Relaxed structures from a DFT study of one Au atom on free-standing monolayer h-BN with a four-atom hole (one N and its three neighbours) whose 6 rim atoms are replaced by O

They can include metastable forms and reference structures, such as a clean host or a free molecule. Learned potentials proposed many of the starting structures, and made any amorphous part.

A slab (AuB33N29O6, net moment 1 μB), relaxed in r2SCAN+rVV10:
69
Lattice="14.9964 0 0 -7.4982 12.9873 0 0 0 14" pbc="T T F"
O -1.205 2.231 5.737
O 1.203 2.231 5.737
B 3.712 0.646 5.764
B 11.282 0.646 5.763
B 6.242 0.698 5.771
B 8.752 0.698 5.771
N 3.684 2.106 5.759
N 6.233 2.14 5.764
N 8.761 2.14 5.763
N 11.309 2.106 5.758
B 4.961 2.842 5.763
B 10.033 2.842 5.763
B -0.001 2.88 5.8
B 2.438 2.857 5.764
B 7.497 2.862 5.763
B 12.555 2.857 5.764
N 2.494 4.306 5.782
N 4.989 4.296 5.764
N 7.497 4.308 5.761
N 10.004 4.296 5.763
N 12.5 4.306 5.782
B 3.748 5.026 5.777
B 6.246 5.031 5.764
B 8.748 5.031 5.764
B 11.246 5.026 5.777
B -1.268 5.051 5.837
B 1.266 5.051 5.837
N -1.254 6.481 5.804
N 1.251 6.481 5.804
N 3.751 6.471 5.784
N 6.253 6.487 5.767
N 8.741 6.487 5.767
N 11.243 6.471 5.784
B -2.505 7.195 5.794
B -0.001 7.198 5.81
B 2.502 7.195 5.794
B 5 7.2 5.776
B 7.497 7.239 5.767
B 9.994 7.2 5.776
N -2.495 8.632 5.791
N -0.001 8.636 5.802
N 2.492 8.632 5.791
N 4.994 8.644 5.775
N 9.999 8.644 5.776
N 7.497 8.712 5.766
B -3.739 9.35 5.783
B 3.736 9.35 5.782
B -1.248 9.356 5.797
B 1.245 9.356 5.796
B 6.22 9.417 5.768
B 8.774 9.417 5.768
O -6.146 10.797 5.763
N -3.723 10.786 5.779
N -1.243 10.798 5.79
N 1.241 10.798 5.79
N 3.721 10.786 5.778
O 6.143 10.797 5.762
B -4.966 11.503 5.768
B -2.487 11.516 5.781
B -0.001 11.524 5.787
B 2.484 11.516 5.781
B 4.964 11.503 5.767
O -4.944 12.878 5.76
O 4.941 12.878 5.759
N -2.505 12.959 5.772
N -0.001 12.967 5.776
N 2.502 12.959 5.771
N -0.001 4.335 5.871
Au -0.001 4.327 8.263

A slab (AuB33N29O6, net moment 1 μB), relaxed in r2SCAN+rVV10:
69
Lattice="14.9964 0 0 -7.4982 12.9873 0 0 0 14" pbc="T T F"
N 5.01 0.003 5.791
N 7.514 0.011 5.791
N 10.016 -0.001 5.79
B 3.728 0.678 5.791
B 6.258 0.73 5.793
B 8.767 0.728 5.795
B 11.299 0.656 5.821
N 3.701 2.137 5.793
N 11.33 2.136 5.832
N 6.248 2.172 5.793
N 8.774 2.172 5.795
O -1.18 2.267 5.796
O 1.22 2.267 5.795
B 0.023 2.937 5.8
B 2.454 2.892 5.797
B 4.975 2.874 5.795
B 7.51 2.894 5.796
B 10.034 2.884 5.827
B 12.596 2.902 5.828
N -2.473 4.342 5.794
N 2.508 4.339 5.8
N 5.005 4.327 5.797
N 7.513 4.339 5.797
N 10.021 4.331 5.795
N 0.018 4.372 5.803
B -1.232 5.079 5.799
B 1.269 5.077 5.802
B 3.761 5.057 5.799
B 6.261 5.062 5.798
B 8.763 5.065 5.796
B 11.267 5.059 5.797
N -3.735 6.503 5.793
N -1.234 6.513 5.795
N 1.267 6.512 5.799
N 3.767 6.502 5.799
N 6.27 6.517 5.796
N 8.758 6.519 5.793
B -2.484 7.225 5.794
B 0.017 7.229 5.797
B 2.517 7.224 5.799
B 5.016 7.23 5.798
B 10.012 7.231 5.793
B 7.513 7.27 5.794
N -4.98 8.675 5.791
N -2.477 8.663 5.792
N 0.016 8.668 5.795
N 2.509 8.662 5.797
N 5.011 8.674 5.796
N 7.514 8.742 5.791
B -3.721 9.381 5.792
B -1.231 9.387 5.794
B 1.262 9.386 5.795
B 3.753 9.378 5.798
B 6.237 9.445 5.792
B 8.791 9.448 5.79
O -6.129 10.828 5.787
N -3.706 10.817 5.791
N -1.227 10.829 5.792
N 1.257 10.828 5.792
N 3.738 10.815 5.796
O 6.161 10.826 5.785
B -4.949 11.535 5.789
B -2.47 11.548 5.792
B 2.5 11.543 5.793
B 4.982 11.527 5.792
B 0.015 11.554 5.792
O -4.927 12.909 5.788
O 4.961 12.904 5.787
Au 11.327 2.157 8.215

A slab (AuB33N29O6, net moment 1 μB), relaxed in r2SCAN+rVV10:
69
Lattice="14.9964 0 0 -7.4982 12.9873 0 0 0 14" pbc="T T F"
O -1.202 2.258 6.134
O 1.199 2.258 6.134
O -6.144 10.819 6.129
O 6.142 10.819 6.127
B -4.963 11.523 6.149
B 4.96 11.523 6.147
O -4.944 12.898 6.129
O 4.941 12.898 6.127
N 7.497 0.002 6.182
B 3.713 0.67 6.154
B 6.242 0.72 6.175
B 8.752 0.72 6.174
B 11.281 0.67 6.153
N 3.683 2.127 6.156
N 11.311 2.127 6.155
N 6.232 2.162 6.167
N 8.762 2.162 6.167
B -0.001 2.929 6.152
B 2.436 2.882 6.156
B 4.96 2.864 6.165
B 7.497 2.883 6.167
B 10.034 2.864 6.164
B 12.558 2.882 6.156
N -2.493 4.328 6.173
N 2.49 4.328 6.173
N 4.988 4.317 6.167
N 7.497 4.329 6.165
N 10.006 4.317 6.167
N -0.001 4.362 6.176
B 3.744 5.047 6.175
B 11.25 5.047 6.175
B -1.253 5.066 6.183
B 1.251 5.066 6.183
B 6.245 5.052 6.167
B 8.749 5.052 6.167
N -1.252 6.502 6.195
N 1.25 6.502 6.194
N 3.75 6.493 6.181
N 6.253 6.508 6.166
N 8.741 6.508 6.167
N 11.244 6.493 6.182
B -2.502 7.214 6.192
B -0.001 7.219 6.199
B 2.5 7.214 6.191
B 4.999 7.22 6.174
B 9.995 7.22 6.175
B 7.497 7.259 6.163
N -4.997 8.666 6.172
N -2.494 8.653 6.194
N -0.001 8.658 6.202
N 2.492 8.653 6.193
N 4.994 8.666 6.17
N 7.497 8.733 6.153
B -3.738 9.37 6.182
B -1.248 9.378 6.199
B 1.245 9.378 6.198
B 3.736 9.37 6.181
B 6.22 9.436 6.152
B 8.774 9.435 6.153
N -3.722 10.806 6.175
N -1.243 10.82 6.194
N 1.241 10.82 6.193
N 3.72 10.806 6.173
B -2.486 11.538 6.182
B -0.001 11.546 6.191
B 2.483 11.538 6.181
N -2.506 12.981 6.172
N 2.503 12.981 6.171
Au 7.5 12.98 7.873

A slab (B33N29O6), relaxed in r2SCAN+rVV10:
68
Lattice="14.9964 0 0 -7.4982 12.9873 0 0 0 14" pbc="T T F"
B 3.711 0.657 13.991
B 6.242 0.708 13.992
B 8.752 0.708 13.992
B 11.283 0.657 13.991
N 3.683 2.116 13.992
N 11.311 2.116 13.992
O -1.203 2.245 13.99
O 1.2 2.245 13.99
N 6.232 2.151 13.993
N 8.762 2.151 13.993
B -0.001 2.914 13.991
B 2.434 2.869 13.992
B 4.959 2.852 13.993
B 7.497 2.871 13.993
B 10.035 2.852 13.993
B 12.56 2.869 13.992
N -2.493 4.317 13.993
N -0.001 4.349 13.992
N 2.49 4.317 13.993
N 4.988 4.306 13.993
N 7.497 4.317 13.994
N 10.006 4.306 13.993
B 3.744 5.035 13.993
B 6.245 5.04 13.994
B 8.749 5.04 13.994
B 11.25 5.035 13.993
B -1.253 5.054 13.993
B 1.25 5.054 13.993
N -1.252 6.49 13.994
N 1.25 6.49 13.993
N 3.75 6.481 13.993
N 6.253 6.496 13.993
N 8.741 6.496 13.993
N 11.244 6.481 13.993
B -2.502 7.203 13.993
B -0.001 7.207 13.993
B 2.499 7.203 13.993
B 4.999 7.209 13.992
B 7.497 7.248 13.992
B 9.995 7.209 13.992
N -2.494 8.641 13.992
N -0.001 8.647 13.993
N 2.492 8.641 13.992
N -4.997 8.654 13.991
N 4.994 8.654 13.991
N 7.497 8.721 13.991
B -3.738 9.359 13.991
B -1.248 9.366 13.992
B 1.245 9.366 13.992
B 3.736 9.359 13.991
B 6.22 9.426 13.99
B 8.774 9.426 13.99
O -6.146 10.807 13.989
N -3.723 10.795 13.99
N -1.243 10.808 13.992
N 1.241 10.808 13.992
N 3.72 10.795 13.99
O 6.143 10.807 13.989
B -4.966 11.513 13.989
B -2.487 11.527 13.991
B -0.001 11.534 13.992
B 2.484 11.527 13.991
B 4.964 11.513 13.989
O -4.944 12.887 13.99
O 4.942 12.887 13.99
N -2.505 12.969 13.991
N -0.001 12.978 13.992
N 2.503 12.969 13.991
